Relaxed structures: amorphous W72Al28

A learned potential made each cell by melting and quenching, and DFT then relaxed it at 0 K.

A cell of the glass, with its volume free (28 Al and 72 W atoms), relaxed in r2SCAN:
100
Lattice="11.6836 0 0 0 11.6836 0 0 0 11.6836" pbc="T T T"
Al 8.297 6.878 0.028
W 0.785 1.427 0.058
W 2.077 8.17 0.092
W 5.591 2.052 0.304
W 11.424 10.019 0.285
W 10.127 2.925 0.555
W 2.756 3.007 0.562
Al 4.816 4.55 0.785
W 7.72 4.411 0.906
W 4.321 9.401 0.872
Al 3.529 0.399 0.998
W 2.387 5.835 1.26
W 5.892 6.724 1.371
W 7.126 8.929 1.356
W 8.952 10.786 1.626
W 7.953 1.58 1.697
Al 10.233 5.463 1.653
Al 9.586 8.102 1.973
W 1.57 10.468 1.984
W 6.103 11.249 1.994
W 11.025 0.872 2.208
Al 0.456 7.76 2.176
Al 0.494 3.606 2.327
W 2.06 1.473 2.887
W 4.869 1.682 2.901
W 7.843 6.185 2.91
W 2.979 8.276 2.895
Al 3.265 3.82 3.012
W 6.23 4.03 3.063
W 10.99 9.959 3.112
W 9.297 3.278 3.162
W 4.392 6.089 3.345
Al 3.775 10.857 3.378
Al 1.549 5.94 3.736
W 5.56 8.595 3.73
W 8.226 9.413 4.081
W 9.465 0.403 4.194
W 7.181 1.797 4.378
W 10.817 4.726 4.639
W 11.667 2.202 4.65
W 10.544 7.473 4.662
Al 1.198 11.391 4.715
W 6.048 11.163 4.765
W 1.237 8.644 5.013
W 4.84 3.567 5.286
Al 8.058 7.006 5.313
W 3.932 0.932 5.444
W 2.161 3.731 5.382
W 7.659 4.397 5.598
W 3.392 7.163 5.606
W 5.689 6.091 5.701
W 10.576 10.005 5.67
W 3.647 9.883 5.944
W 9.286 2.56 6.173
W 0.861 6.077 6.191
W 6.256 8.719 6.399
W 8.192 11.13 6.432
W 10.847 0.694 6.838
Al 1.624 1.459 6.86
W 6.629 2.01 6.86
Al 8.864 8.586 6.929
Al 0.008 3.588 7.032
W 9.827 5.612 7.078
Al 11.307 8.045 7.282
W 0.96 10.352 7.294
W 2.98 5.08 7.557
W 5.66 11.256 7.595
W 3.918 2.353 7.685
W 5.645 4.406 7.823
W 2.246 7.91 7.818
W 7.513 6.535 8.025
W 3.203 11.267 8.173
Al 8.175 3.827 8.277
Al 4.867 6.993 8.291
W 8.471 0.925 8.623
W 10.173 10.253 8.627
W 0.103 5.814 8.746
Al 7.572 9.806 8.739
Al 0.515 0.483 9.276
W 10.623 2.802 9.343
W 1.645 3.369 9.322
Al 5.871 1.712 9.377
W 9.627 7.653 9.369
Al 0.546 8.816 9.598
Al 3.859 8.995 9.587
Al 4.187 3.923 9.969
W 3.245 1.369 10.143
Al 2.203 5.98 10.083
W 6.468 5.39 10.229
W 9.433 4.978 10.352
W 6.362 8.332 10.449
W 8.004 2.624 10.659
W 4.95 11.04 10.697
Al 2.189 10.696 10.902
W 7.389 11.561 10.97
W 9.953 0.469 11.137
Al 4.32 6.844 11.083
Al 8.948 9.429 11.077
W 0.384 4.409 11.375
W 11.399 6.934 11.366

A cell of the glass, with its volume free (28 Al and 72 W atoms), relaxed in r2SCAN:
100
Lattice="11.6607 0 0 0 11.6607 0 0 0 11.6607" pbc="T T T"
W 0.178 5.232 0.062
W 9.308 0.674 0.24
Al 0.571 0.103 0.427
W 9.575 7.449 0.501
Al 11.505 2.554 0.62
Al 5.545 10.195 0.698
W 6.616 7.782 0.761
W 7.067 5.261 0.872
W 5.081 1.218 0.995
W 7.373 2.599 1.027
W 4.259 6.199 1.194
W 2.473 3.843 1.298
W 3.051 11.079 1.367
W 9.638 4.481 1.536
W 1.779 6.678 1.877
W 0.779 9.488 1.97
W 7.57 11.402 1.993
Al 3.732 8.627 2.236
W 10.504 11.375 2.217
W 5.024 3.801 2.407
W 10.999 6.729 2.572
W 0.36 4.07 2.756
W 1.159 1.326 2.853
W 9.638 2.205 2.902
W 8.431 6.681 2.954
Al 6.929 8.959 3.063
Al 7.579 4.136 3.286
W 5.887 6.329 3.334
W 5.07 10.935 3.271
W 9.603 9.212 3.411
W 6.672 1.69 3.454
W 3.856 1.391 3.736
W 3.286 6.119 3.949
Al 2.38 10.555 3.946
Al 9.959 4.634 4.217
Al 8.852 0.144 4.281
W 2.399 3.391 4.419
W 0.596 8.457 4.37
Al 4.727 8.605 4.618
W 11.477 11.321 4.568
W 5.345 3.803 4.886
W 0.865 5.607 5.017
Al 10.009 7.058 5.034
W 11.259 2.429 5.166
W 6.872 10.473 5.319
W 7.471 8.016 5.504
Al 1.935 0.967 5.622
W 8.39 2.877 5.648
W 7.812 5.46 5.642
Al 5.244 6.393 5.942
Al 6.093 1.342 5.965
W 10.005 9.614 5.983
W 4.069 10.979 5.99
W 2.722 7.774 6.301
Al 3.149 4.948 6.375
W 1.352 10.034 6.722
W 8.613 0.214 6.822
W 3.866 2.397 6.837
W 10.651 5.006 6.795
W 0.102 7.563 6.911
W 5.505 8.86 7.092
W 1.149 3.117 7.178
Al 6.281 3.943 7.239
W 11.534 0.383 7.309
W 9.186 7.409 7.54
W 10.07 2.395 7.771
W 6.645 6.534 8.123
W 5.553 11.497 8.099
W 1.506 5.682 8.195
W 7.834 9.711 8.164
W 8.643 4.65 8.288
W 2.578 0.708 8.369
W 7.43 1.879 8.376
Al 3.447 9.796 8.393
Al 3.967 7.257 8.595
Al 10.844 9.494 8.576
W 4.341 4.658 8.812
Al 1.543 8.164 9.077
Al 9.471 0.09 9.329
Al 11.298 4.13 9.314
Al 4.75 2.005 9.474
W 10.869 6.681 9.484
W 0.183 1.577 9.722
W 2.269 3.369 9.719
W 5.803 9.167 9.837
W 6.738 3.974 9.941
W 1.334 10.666 9.899
Al 8.119 7.565 10.017
W 9.255 2.653 10.387
W 5.467 6.427 10.542
W 4.103 11.249 10.47
W 6.855 0.495 10.69
W 2.619 5.984 10.713
Al 9.119 5.257 10.806
W 3.426 8.599 11.206
Al 8.101 9.851 11.303
Al 10.677 9.886 11.369
W 2.588 1.54 11.457
W 4.609 3.8 11.486
Al 0.632 7.884 11.497

A cell of the glass, with its volume free (28 Al and 72 W atoms), relaxed in r2SCAN:
100
Lattice="11.6862 0 0 0 11.6862 0 0 0 11.6862" pbc="T T T"
Al 3.974 8.486 0.177
W 10.571 5.142 0.288
W 1.36 8.924 0.282
Al 3.142 0.852 0.457
W 6.587 8.08 0.461
W 5.385 10.875 0.503
Al 3.439 3.428 0.732
W 4.455 5.821 0.692
W 9.53 0.345 0.774
W 10.909 2.651 0.879
W 7.653 5.4 1.223
W 9.039 7.541 1.178
W 10.546 9.622 1.377
W 0.719 11.517 1.385
Al 6.946 1.006 1.65
W 0.036 7.239 1.723
W 1.069 4.857 1.808
W 5.876 3.658 1.867
Al 7.77 10.073 2.011
W 3.177 10.36 1.96
W 1.63 2.302 2.116
W 2.841 7.429 2.383
Al 8.753 2.862 2.504
W 5.235 8.829 2.586
W 4.301 1.649 2.765
W 10.065 5.432 2.974
Al 5.521 6.1 3.026
W 3.211 4.642 3.164
Al 0.987 9.343 3.186
W 11.129 1.832 3.377
W 7.718 7.436 3.473
W 10.639 11.003 3.72
W 10.142 8.358 3.85
W 5.599 11.263 3.791
Al 7.573 4.726 3.883
W 1.907 0.081 3.96
Al 6.608 2.193 4.017
W 0.407 4.191 4.232
W 0.874 6.895 4.4
W 8.76 0.873 4.641
Al 8.026 10.057 4.609
W 3.215 9.491 4.746
W 2.389 2.469 4.885
W 3.877 6.962 4.911
W 4.975 4.054 4.969
Al 9.754 3.358 5.13
Al 5.908 8.759 5.066
W 9.387 6.004 5.552
W 4.796 1.462 5.747
W 6.442 6.252 5.654
W 0.018 1.041 5.774
W 2.422 4.926 5.884
W 0.874 10.033 5.985
W 7.349 3.468 6.39
Al 10.934 8.137 6.386
Al 5.112 10.675 6.392
W 9.589 10.878 6.528
W 8.156 8.22 6.566
Al 2.495 0.555 6.825
W 0.095 5.642 6.84
W 2.225 7.547 6.814
Al 7.136 0.925 7.166
W 9.733 1.771 7.28
W 3.351 3.116 7.453
W 0.696 3.037 7.568
W 4.525 5.621 7.6
W 5.39 8.124 7.564
Al 9.643 4.342 7.713
Al 2.911 9.885 7.915
W 7.256 5.633 8.007
Al 9.763 6.839 8.191
Al 7.367 10.234 8.202
W 0.333 11.541 8.351
W 5.56 2.841 8.545
Al 2.017 5.461 8.512
W 9.928 9.425 8.638
W 4.837 0.204 8.66
W 0.673 8.351 8.891
W 7.986 2.887 9.142
W 9.592 0.333 9.399
Al 11.349 5.381 9.491
W 3.151 7.697 9.493
W 7.782 7.953 9.464
Al 2.921 1.825 9.713
W 10.554 2.831 9.858
W 5.349 9.638 9.874
W 5.517 6.823 10.044
W 3.736 4.542 10.103
W 6.981 0.479 10.177
W 8.659 5.487 10.307
W 2.687 10.615 10.461
W 0.569 1.107 10.734
Al 6.292 4.408 10.715
Al 11.324 10.389 10.679
W 10.597 7.763 10.784
Al 1.245 3.68 10.898
W 8.444 9.93 11.052
W 5.412 2.053 11.334
Al 1.643 6.355 11.27
W 8.272 2.79 11.68

A cell of the glass, with its volume free (28 Al and 72 W atoms), relaxed in r2SCAN:
100
Lattice="11.6742 0 0 0 11.6742 0 0 0 11.6742" pbc="T T T"
W 8.112 4.184 0.036
W 9.895 1.996 0.252
W 5.623 3.483 0.445
W 3.877 5.871 0.401
W 0.717 7.036 0.408
Al 6.644 10.843 0.353
W 0.243 0.245 0.583
W 10.44 8.766 1.141
W 4.684 0.689 1.246
W 6.4 6.315 1.198
W 9.18 11.204 1.191
Al 3.181 3.14 1.319
W 2.227 10.31 1.373
W 0.47 2.791 1.542
Al 7.447 1.814 1.552
W 7.571 8.781 1.668
W 4.825 9.305 1.683
Al 1.757 5.124 1.786
Al 2.679 7.585 2.044
W 9.45 6.385 2.123
W 9.563 3.612 2.281
W 2.156 0.967 2.671
W 7.022 4.359 2.699
Al 4.326 4.684 2.841
Al 11.413 10.741 2.838
W 6.862 11.417 2.941
W 5.157 7.022 3.347
W 0.344 8.161 3.337
W 9.608 0.916 3.409
W 4.946 2.221 3.414
Al 11.54 5.346 3.423
W 9.19 9.434 3.583
W 4.145 11.109 3.625
W 1.856 3.395 3.874
W 7.681 7.092 3.984
W 7.501 2.278 4.27
Al 2.557 6.049 4.29
W 3.357 8.545 4.257
W 6.236 9.474 4.38
W 1.731 10.467 4.449
Al 10.905 3.124 4.462
Al 8.799 4.729 4.541
W 10.197 7.07 4.954
W 0.406 0.91 5.072
W 6.006 4.907 5.073
W 8.168 11.342 5.431
W 5.629 0.662 5.607
W 3.104 1.235 5.585
W 10.716 10.365 5.629
W 3.576 3.883 5.673
Al 5.815 7.542 6.067
W 0.836 5.508 6.207
Al 0.999 8.374 6.184
Al 8.563 8.739 6.223
W 9.526 1.747 6.285
W 3.883 9.867 6.304
Al 7.992 6.163 6.598
W 10.047 4.47 6.746
W 0.585 2.903 6.834
W 7.461 3.469 6.807
W 3.317 6.917 6.817
W 6.492 10.128 7.017
W 1.597 11.056 7.066
W 10.416 7.077 7.519
Al 4.833 2.577 7.618
W 5.613 5.315 7.792
Al 11.266 0.699 7.939
Al 7.06 1.048 7.924
W 2.621 4.547 8.044
W 8.923 10.922 8.127
W 4.24 11.537 8.203
W 11.246 9.588 8.393
Al 5.148 8.394 8.485
W 2.328 1.925 8.575
W 1.176 6.978 8.649
W 2.581 9.148 8.622
W 7.786 7.927 8.789
Al 11.463 4.684 8.913
W 9.438 2.512 8.989
W 8.665 5.265 9.02
Al 6.769 3.353 9.474
Al 6.537 10.512 9.516
W 3.615 6.555 9.571
W 1.439 11.406 9.78
W 4.059 3.86 10.051
W 10.684 7.217 10.138
Al 5.137 1.347 10.244
W 0.208 2.309 10.204
Al 10.357 11.591 10.23
W 6.108 5.82 10.259
W 7.887 1.044 10.56
Al 8.76 9.494 10.721
W 4.141 10.63 10.832
W 1.686 4.427 10.888
Al 0.521 9.325 10.877
W 5.988 8.337 11.08
Al 3.033 8.368 11.311
W 2.58 1.411 11.358
W 8.525 6.912 11.39
Al 10.753 4.782 11.668

A cell of the glass, with its volume free (28 Al and 72 W atoms), relaxed in r2SCAN:
100
Lattice="11.6749 0 0 0 11.6749 0 0 0 11.6749" pbc="T T T"
Al 4.596 4.799 0.026
Al 0.95 1.071 0.116
W 5.783 2.352 0.123
W 9.052 3.608 0.49
W 10.782 5.766 0.519
Al 7.842 6.386 0.477
W 0.976 8.098 0.515
Al 3.441 9.128 0.823
W 4.116 0.026 0.85
W 10.166 0.788 0.895
Al 8.585 10.112 1.177
W 0.157 3.314 1.384
W 6.104 8.857 1.445
Al 7.724 1.429 1.653
W 3.633 6.731 1.725
W 1.554 10.784 1.689
W 6.992 4.022 2.017
W 3.005 4.205 2.138
W 0.896 5.956 2.316
Al 11.033 9.618 2.297
W 9.301 7.718 2.44
W 2.416 1.51 2.571
Al 5.034 2.09 2.69
W 9.642 5.174 2.827
Al 11.624 1.075 3.024
W 6.97 6.602 3.009
W 6.413 11.042 2.971
W 1.914 8.532 3.191
W 3.78 10.677 3.205
W 9.498 2.627 3.269
W 9.237 11.518 3.358
W 4.711 8.225 3.688
W 0.587 3.648 3.855
Al 4.934 5.3 3.885
W 7.447 8.993 4.149
W 7.25 1.596 4.265
W 2.468 6.177 4.442
W 0.546 10.671 4.527
W 3.227 3.283 4.588
Al 7.664 4.54 4.639
W 11.51 6.53 4.59
Al 8.833 6.816 4.941
W 10.091 9.219 4.885
W 4.393 0.834 5.025
Al 1.494 1.386 5.26
W 10.391 0.908 5.511
Al 5.608 3.206 5.531
W 10.28 4.394 5.528
Al 2.977 10.282 5.621
W 8.057 11.188 5.807
W 5.628 9.882 5.904
W 6.218 6.679 6.138
W 1.074 8.604 6.1
Al 1.332 4.316 6.238
Al 3.788 7.68 6.169
W 8.356 2.674 6.366
W 3.955 4.961 6.598
W 10.658 7.324 6.875
Al 8.002 8.615 6.858
W 6.118 1.136 7.012
Al 3.253 2.298 7.084
W 8.597 5.673 7.322
W 10.288 10.231 7.395
W 1.177 11.383 7.401
W 0.054 2.218 7.498
W 1.721 6.586 7.634
W 6.508 4.181 7.773
W 4.08 11.387 7.832
Al 9.026 0.795 8.031
W 11.122 4.753 8.075
W 2.893 9.161 8.14
W 5.484 8.492 8.291
W 6.919 10.809 8.49
Al 9.037 3.304 8.87
W 1.946 4.181 8.883
W 4.501 5.972 8.923
Al 9.449 8.105 8.994
W 0.358 9.074 9.113
W 7.107 6.649 9.206
W 2.004 1.511 9.327
Al 6.701 1.931 9.319
W 4.445 3.334 9.318
Al 11.259 0.455 9.535
W 0.214 6.5 9.866
Al 4.485 0.827 10.108
Al 9.387 5.524 10.058
W 9.236 10.573 10.06
W 2.754 7.547 10.275
W 11.48 3.32 10.39
W 4.818 9.925 10.377
W 2.217 10.694 10.437
W 6.891 4.348 10.506
W 8.708 1.409 10.702
W 7.32 8.88 10.662
Al 5.275 7.278 11.162
W 1.825 5.204 11.538
W 9.991 8.136 11.521
Al 11.445 10.341 11.463
W 6.66 11.483 11.53
W 2.962 2.603 11.639

A cell of the glass, with its volume free (28 Al and 72 W atoms), relaxed in r2SCAN:
100
Lattice="11.6943 0 0 0 11.6943 0 0 0 11.6943" pbc="T T T"
W 11.597 5.188 0.209
W 8.143 10.522 0.555
Al 4.482 4.766 0.652
Al 10.361 9.139 0.735
W 5.738 11.683 0.677
Al 9.049 5.979 0.895
W 1.08 8.001 0.928
W 5.797 9.092 1.08
Al 11.412 2.533 1.158
Al 3.603 7.782 1.221
W 3.702 1.57 1.261
Al 2.211 3.814 1.623
W 2.426 10.522 1.619
W 8.447 1.364 1.659
W 6.19 6.539 1.789
W 11.299 11.618 1.776
W 7.251 4.064 1.912
W 8.215 8.268 2.163
W 10.085 4.272 2.62
W 1.073 6.02 2.61
W 10.603 7.265 2.682
W 1.607 1.249 2.864
W 6.12 1.468 2.966
W 4.752 3.624 2.975
Al 0.527 9.443 3.045
W 7.073 10.689 3.127
W 4.457 10.878 3.089
W 3.65 6.012 3.203
W 9.679 10.133 3.347
W 10.582 1.898 3.602
W 8.317 6.023 3.745
W 5.867 8.242 3.779
W 3 8.554 3.804
W 0.927 3.821 3.971
W 7.791 3.102 4.217
Al 3.758 1.526 4.298
W 5.965 5.355 4.559
W 2.392 10.979 4.702
Al 11.475 11.457 4.652
Al 8.636 0.551 4.819
W 10.914 6.168 5.074
Al 1.776 6.502 5.164
W 9.081 8.137 5.17
Al 3.352 4.408 5.327
W 10.106 3.765 5.394
W 0.092 8.74 5.506
Al 1.397 1.794 5.618
W 5.463 2.871 5.65
Al 7.41 9.988 5.563
W 6.083 0.479 5.655
Al 4.704 9.799 5.743
W 4.205 7.075 5.865
W 6.773 7.384 6.184
W 0.994 4.194 6.703
W 10.005 10.273 6.739
W 10.551 1.347 6.815
Al 8.019 2.679 6.802
W 8.446 5.382 6.797
W 3.585 0.48 6.887
W 2.44 8.884 6.866
Al 0.966 11.201 6.853
W 5.609 4.879 7.263
Al 0.542 6.77 7.449
Al 8.021 0.141 7.567
W 3.412 3.242 7.757
W 9.675 7.501 7.89
W 7.687 9.2 8.042
W 10.362 3.795 8.055
Al 3.155 5.992 8.224
W 5.896 2.002 8.306
Al 4.827 8.357 8.261
W 0.154 9.196 8.346
Al 5.497 11.057 8.308
W 1.444 1.852 8.45
W 6.874 6.597 8.928
W 11.33 0.076 9.037
W 2.416 10.918 9.004
Al 9.227 1.749 9.157
W 7.579 3.824 9.16
W 0.813 4.877 9.308
Al 2.306 8.188 9.688
W 4.852 4.378 9.774
W 9.464 5.58 9.843
W 9.537 9.868 9.816
W 4.061 1.14 9.965
W 7.245 0.574 10.313
Al 11.469 2.736 10.349
W 6.322 9.511 10.27
Al 11.254 7.494 10.37
W 2.614 3.225 10.698
W 4.949 7.074 10.733
W 8.137 7.909 10.967
W 0.698 10.046 10.958
Al 3.728 10.167 11.107
Al 6.93 5.271 11.244
W 10.107 0.552 11.299
W 1.502 0.796 11.337
W 2.396 5.992 11.255
W 8.987 3.304 11.492
W 5.994 2.636 11.579
